Relaxed structures: PbB2Se4

In PbB2Se4, every Pb atom was replaced by Ge or Sn. Each began in the structure of PbB2Se4, and the atoms and the lattice relaxed within its symmetry.

PbB2Se4 (I422), relaxed in LDA (GPAW):
{"group": "I422", "cell": {"a": 7.32, "c": 5.426}, "sites": [["B", "4c", 0, 0.5, 0], ["Pb", "2a", 0, 0, 0], ["Se", "8j", 0.1488, 0.3512, 0.75]]}

PbB2Se4 (I422), relaxed in rMS-RPBEl (VASP):
{"group": "I422", "cell": {"a": 7.619, "c": 5.552}, "sites": [["B", "4c", 0, 0.5, 0], ["Pb", "2a", 0, 0, 0], ["Se", "8j", 0.1433, 0.3567, 0.75]]}

GeB2Se4 (I422), unstable to distortion according to a learned potential, relaxed in LDA (GPAW):
{"group": "I422", "cell": {"a": 6.929, "c": 5.388}, "sites": [["B", "4c", 0, 0.5, 0], ["Ge", "2a", 0, 0, 0], ["Se", "8j", 0.1575, 0.3425, 0.75]]}

GeB2Se4 (I422), unstable to distortion according to a learned potential, relaxed in r2SCAN (VASP):
{"group": "I422", "cell": {"a": 7.134, "c": 5.473}, "sites": [["B", "4c", 0, 0.5, 0], ["Ge", "2a", 0, 0, 0], ["Se", "8j", 0.1535, 0.3465, 0.75]]}

SnB2Se4 (I422), relaxed in PBEsol (VASP):
{"group": "I422", "cell": {"a": 7.301, "c": 5.465}, "sites": [["B", "4c", 0, 0.5, 0], ["Se", "8j", 0.1503, 0.3497, 0.75], ["Sn", "2a", 0, 0, 0]]}

SnB2Se4 (I422), relaxed in LDA (GPAW):
{"group": "I422", "cell": {"a": 7.208, "c": 5.419}, "sites": [["B", "4c", 0, 0.5, 0], ["Se", "8j", 0.1513, 0.3487, 0.75], ["Sn", "2a", 0, 0, 0]]}

SnB2Se4 (I422), relaxed in r2SCAN (VASP):
{"group": "I422", "cell": {"a": 7.418, "c": 5.503}, "sites": [["B", "4c", 0, 0.5, 0], ["Se", "8j", 0.1476, 0.3524, 0.75], ["Sn", "2a", 0, 0, 0]]}

SnB2Se4 (I422), relaxed in rMS-RPBEl (VASP):
{"group": "I422", "cell": {"a": 7.482, "c": 5.542}, "sites": [["B", "4c", 0, 0.5, 0], ["Se", "8j", 0.1461, 0.3539, 0.75], ["Sn", "2a", 0, 0, 0]]}
